Relaxed structures from a DFT study of atomic O adsorbed on fluorinated hexagonal La2O3(0001), with 15.0 F per nm²

They can include metastable forms and reference structures, such as a clean host or a free molecule. Learned potentials proposed many of the starting structures, and made any amorphous part.

A slab (F18La36O46), relaxed in r2SCAN+rVV10 with the first 45 atoms held:
100
Lattice="11.7859 0 0 -5.893 10.2069 0 0 0 28" pbc="T T F"
O 1.963 1.134 5
O 5.891 1.134 5
O 9.82 1.134 5
O -0.001 4.536 5
O 3.927 4.536 5
O 7.856 4.536 5
O -1.966 7.938 5
O 1.963 7.938 5
O 5.891 7.938 5
La -0.001 2.267 5.603
La 3.928 2.267 5.603
La 7.856 2.267 5.603
La -1.965 5.67 5.603
La 1.963 5.67 5.603
La 5.892 5.67 5.603
La -3.93 9.072 5.603
La -0.001 9.072 5.603
La 3.928 9.072 5.603
O 3.926 0 7.106
O 7.855 0 7.106
O 11.784 0 7.106
O 1.962 3.402 7.106
O 5.891 3.402 7.106
O 9.82 3.402 7.106
O -0.002 6.805 7.106
O 3.926 6.805 7.106
O 7.855 6.805 7.106
La 1.96 1.131 8.585
La 5.888 1.131 8.585
La 9.817 1.131 8.585
La -0.005 4.533 8.585
La 3.924 4.533 8.585
La 7.853 4.533 8.585
La -1.969 7.936 8.585
La 1.96 7.936 8.585
La 5.888 7.936 8.585
O -0.004 2.265 9.241
O 3.924 2.265 9.241
O 7.853 2.265 9.241
O -1.968 5.668 9.241
O 1.96 5.668 9.241
O 5.889 5.668 9.241
O -3.933 9.07 9.241
O -0.004 9.07 9.241
O 3.924 9.07 9.241
O 1.952 1.114 11.047
O 7.88 4.509 10.95
O -1.98 7.941 10.988
O 5.855 7.967 10.96
O 3.966 4.506 11.052
O 0 4.574 11.137
O 5.92 1.109 11.175
O 9.786 1.102 11.192
O 1.937 7.944 11.248
La 5.953 5.735 11.629
La 3.861 2.256 11.709
La 7.855 2.317 11.669
La -2.001 5.725 11.681
La -3.953 9.041 11.746
La 3.988 9.006 11.732
La 0.058 2.295 11.782
La 2.016 5.592 11.816
La -0.115 9.057 11.81
O 2.221 3.296 13.045
F 9.395 3.671 13.04
F 6.218 3.848 13.248
O 4.382 6.602 13.199
O 7.671 6.705 13.302
O -5.662 9.861 13.395
O -2.408 9.874 13.385
O -0.585 7.003 13.462
F 8.044 1.715 14.107
O -0.18 2.383 14.089
O -1.268 5.84 14.059
O 0.521 9.425 14.079
F 3.506 9.179 14.163
F 4.407 2.285 14.292
O 1.851 5.768 14.342
La 2.029 1.15 14.712
La 3.905 4.742 14.658
La 8.053 4.74 14.826
La 5.793 7.909 14.765
La -1.884 8.197 15.123
La 10.158 1.099 15.317
La 0.289 4.295 15.303
La 1.734 7.887 15.376
La 6.092 0.972 15.497
F 5.987 5.613 15.534
F -4.055 9.063 15.612
F 2.445 3.411 15.985
F -1.987 3.506 15.961
F 3.787 6.846 16.016
F 3.852 0.421 16.126
F 6.773 3.144 16.07
F -3.174 6.512 16.18
F 8.144 0.092 16.359
F 0.081 6.444 16.365
F 5.042 9.423 16.371
F 0.377 1.754 16.474
F -0.111 8.997 16.612

A slab (F18La36O45), relaxed in r2SCAN+rVV10 with the first 45 atoms held:
99
Lattice="11.7859 0 0 -5.893 10.2069 0 0 0 28" pbc="T T F"
O 1.963 1.134 5
O 5.891 1.134 5
O 9.82 1.134 5
O -0.001 4.536 5
O 3.927 4.536 5
O 7.856 4.536 5
O -1.966 7.938 5
O 1.963 7.938 5
O 5.891 7.938 5
La -0.001 2.267 5.603
La 3.928 2.267 5.603
La 7.856 2.267 5.603
La -1.965 5.67 5.603
La 1.963 5.67 5.603
La 5.892 5.67 5.603
La -3.93 9.072 5.603
La -0.001 9.072 5.603
La 3.928 9.072 5.603
O 3.926 0 7.106
O 7.855 0 7.106
O 11.784 0 7.106
O 1.962 3.402 7.106
O 5.891 3.402 7.106
O 9.82 3.402 7.106
O -0.002 6.805 7.106
O 3.926 6.805 7.106
O 7.855 6.805 7.106
La 1.96 1.131 8.585
La 5.888 1.131 8.585
La 9.817 1.131 8.585
La -0.005 4.533 8.585
La 3.924 4.533 8.585
La 7.853 4.533 8.585
La -1.969 7.936 8.585
La 1.96 7.936 8.585
La 5.888 7.936 8.585
O -0.004 2.265 9.241
O 3.924 2.265 9.241
O 7.853 2.265 9.241
O -1.968 5.668 9.241
O 1.96 5.668 9.241
O 5.889 5.668 9.241
O -3.933 9.07 9.241
O -0.004 9.07 9.241
O 3.924 9.07 9.241
O 1.857 1.146 10.997
O 7.889 4.472 10.978
O 3.922 4.572 10.979
O 5.964 7.92 10.955
O 5.975 1.101 11.106
O 9.814 1.092 11.161
O -1.956 7.932 11.181
O 1.886 7.939 11.186
O -0.04 4.593 11.265
La 7.874 2.279 11.648
La 5.903 5.674 11.641
La 0.008 2.285 11.744
La 3.907 2.262 11.686
La 2.029 5.638 11.743
La 4.029 8.938 11.718
La -2.099 5.691 11.797
La -3.926 9.147 11.752
La -0.092 9.136 11.86
O 3.665 0.326 12.961
F 9.612 3.471 13.013
O 2.349 3.36 13.144
F 5.932 3.607 13.103
O 7.509 6.279 13.301
O 4.398 6.678 13.336
O 5.763 9.678 13.284
F 2.741 9.55 13.691
F 7.852 1.834 14.101
O 1.662 5.967 14.139
O 0.053 2.166 14.179
O -1.636 5.839 14.275
O 0.048 8.903 14.281
F -3.561 8.803 14.41
La 2.196 1.175 14.694
La 3.715 4.693 14.709
La 6.124 7.702 14.728
La 0.088 4.408 14.924
La 8.01 4.524 14.876
La 10.214 0.794 14.974
F 4.36 2.367 14.979
F 5.859 5.399 15.522
La -1.644 7.816 15.54
La 1.955 7.86 15.473
La 6.082 0.83 15.565
F 9.854 3.216 15.846
F 4.227 8.666 15.795
F 0.486 0.031 16
F 2.025 3.347 15.985
F 3.844 0.022 16.146
F -3.674 6.622 16.163
F 8.218 0.171 16.273
F 6.833 2.934 16.268
F 0.095 6.375 16.417
F 3.232 6.151 16.451
F 0.181 8.974 16.89

A slab (F18La36O46), relaxed in r2SCAN+rVV10 with the first 45 atoms held:
100
Lattice="11.7859 0 0 -5.893 10.2069 0 0 0 28" pbc="T T F"
O 1.963 1.134 5
O 5.891 1.134 5
O 9.82 1.134 5
O -0.001 4.536 5
O 3.927 4.536 5
O 7.856 4.536 5
O -1.966 7.938 5
O 1.963 7.938 5
O 5.891 7.938 5
La -0.001 2.267 5.603
La 3.928 2.267 5.603
La 7.856 2.267 5.603
La -1.965 5.67 5.603
La 1.963 5.67 5.603
La 5.892 5.67 5.603
La -3.93 9.072 5.603
La -0.001 9.072 5.603
La 3.928 9.072 5.603
O 3.926 0 7.106
O 7.855 0 7.106
O 11.784 0 7.106
O 1.962 3.402 7.106
O 5.891 3.402 7.106
O 9.82 3.402 7.106
O -0.002 6.805 7.106
O 3.926 6.805 7.106
O 7.855 6.805 7.106
La 1.96 1.131 8.585
La 5.888 1.131 8.585
La 9.817 1.131 8.585
La -0.005 4.533 8.585
La 3.924 4.533 8.585
La 7.853 4.533 8.585
La -1.969 7.936 8.585
La 1.96 7.936 8.585
La 5.888 7.936 8.585
O -0.004 2.265 9.241
O 3.924 2.265 9.241
O 7.853 2.265 9.241
O -1.968 5.668 9.241
O 1.96 5.668 9.241
O 5.889 5.668 9.241
O -3.933 9.07 9.241
O -0.004 9.07 9.241
O 3.924 9.07 9.241
O 5.916 7.931 10.918
O 1.933 1.151 11.007
O 3.939 4.517 11.036
O 7.882 4.485 10.978
O -0.031 4.498 11.142
O -1.978 7.986 11.064
O 1.956 7.95 11.125
O 5.921 1.118 11.214
O 9.795 1.123 11.162
La 5.925 5.71 11.647
La 3.865 2.301 11.704
La 7.865 2.308 11.671
La 4.02 8.981 11.704
La -3.977 9.077 11.659
La 0.033 2.261 11.759
La 1.952 5.633 11.758
La -2.047 5.744 11.75
La -0.024 9.024 11.838
F -0.089 6.755 12.726
F 9.647 3.549 13.011
O 2.245 3.351 13.09
O 3.526 0.12 13.184
F 6.131 3.797 13.229
O 7.595 6.565 13.163
O 5.807 9.829 13.206
O 4.492 6.766 13.36
F 2.759 9.619 13.681
O -3.008 9.244 13.963
F 7.912 1.93 14.172
O 0.034 2.268 14.285
O 1.889 5.949 14.262
O 0.103 9.141 14.34
F 4.399 2.372 14.621
O -1.801 5.793 14.613
La 6.221 7.906 14.634
La 2.127 1.346 14.81
La 3.842 4.817 14.762
La 0.102 4.538 14.898
La 8.036 4.615 14.888
La 10.167 0.906 14.986
F 5.967 5.631 15.535
La 2.029 7.936 15.493
La -1.578 7.955 15.547
La 6.101 0.928 15.633
F 4.27 8.77 15.74
F 9.819 3.231 15.896
F 0.521 0.028 15.964
F 2.103 3.467 16.008
F -3.749 7.17 16.103
F 3.86 0.227 16.239
F 8.245 0.237 16.33
F 6.711 3.104 16.278
F 0.207 6.497 16.376
F 3.376 6.283 16.506
F 0.194 9.049 16.943

A slab (F18La36O45), relaxed in r2SCAN+rVV10 with the first 45 atoms held:
99
Lattice="11.7859 0 0 -5.893 10.2069 0 0 0 28" pbc="T T F"
O 1.963 1.134 5
O 5.891 1.134 5
O 9.82 1.134 5
O -0.001 4.536 5
O 3.927 4.536 5
O 7.856 4.536 5
O -1.966 7.938 5
O 1.963 7.938 5
O 5.891 7.938 5
La -0.001 2.267 5.603
La 3.928 2.267 5.603
La 7.856 2.267 5.603
La -1.965 5.67 5.603
La 1.963 5.67 5.603
La 5.892 5.67 5.603
La -3.93 9.072 5.603
La -0.001 9.072 5.603
La 3.928 9.072 5.603
O 3.926 0 7.106
O 7.855 0 7.106
O 11.784 0 7.106
O 1.962 3.402 7.106
O 5.891 3.402 7.106
O 9.82 3.402 7.106
O -0.002 6.805 7.106
O 3.926 6.805 7.106
O 7.855 6.805 7.106
La 1.96 1.131 8.585
La 5.888 1.131 8.585
La 9.817 1.131 8.585
La -0.005 4.533 8.585
La 3.924 4.533 8.585
La 7.853 4.533 8.585
La -1.969 7.936 8.585
La 1.96 7.936 8.585
La 5.888 7.936 8.585
O -0.004 2.265 9.241
O 3.924 2.265 9.241
O 7.853 2.265 9.241
O -1.968 5.668 9.241
O 1.96 5.668 9.241
O 5.889 5.668 9.241
O -3.933 9.07 9.241
O -0.004 9.07 9.241
O 3.924 9.07 9.241
O 9.798 1.167 11.031
O 7.897 4.5 11.022
O 3.884 4.553 10.96
O 5.897 7.95 10.977
O 1.993 1.097 11.124
O 5.904 1.112 11.064
O 1.975 7.933 11.099
O -0.003 4.471 11.17
O -2.008 8 11.172
La 7.827 2.265 11.622
La 5.873 5.684 11.636
La 0.017 2.181 11.744
La 3.928 2.347 11.658
La -1.977 5.704 11.727
La 3.974 9.054 11.718
La 1.979 5.659 11.778
La 0.042 9.05 11.784
La -4.042 9.055 11.79
F -0.014 6.775 12.606
F 8.04 0.189 13
O 5.688 10.106 12.995
F 9.59 3.338 13.062
F 5.796 3.61 13.094
O 2.472 3.295 13.29
O 4.396 6.549 13.282
O 7.404 6.471 13.309
F 4.19 0.717 13.502
O 0.013 2.342 14.315
O 0.036 8.955 14.323
O -3.723 9.095 14.275
O -1.841 5.811 14.37
F 7.612 2.295 14.538
O 1.741 5.938 14.472
F 3.709 8.906 14.482
La 9.969 1.093 14.732
La 5.971 7.824 14.732
La 2.019 1.251 14.834
La 7.996 4.736 14.766
La 3.72 4.752 14.785
La -0.002 4.535 15.079
La -1.966 7.986 15.318
La 5.901 0.769 15.385
F 4.403 2.558 15.558
F 5.901 5.326 15.609
La 1.773 7.897 15.655
F 9.721 3.337 15.948
F 5.873 10.172 15.89
F 8.165 0.175 16.124
F 3.693 0.091 16.225
F 1.906 3.462 16.15
F -3.887 6.844 16.167
F 3.837 6.857 16.238
F -0.112 6.553 16.473
F 0.076 9.175 16.934
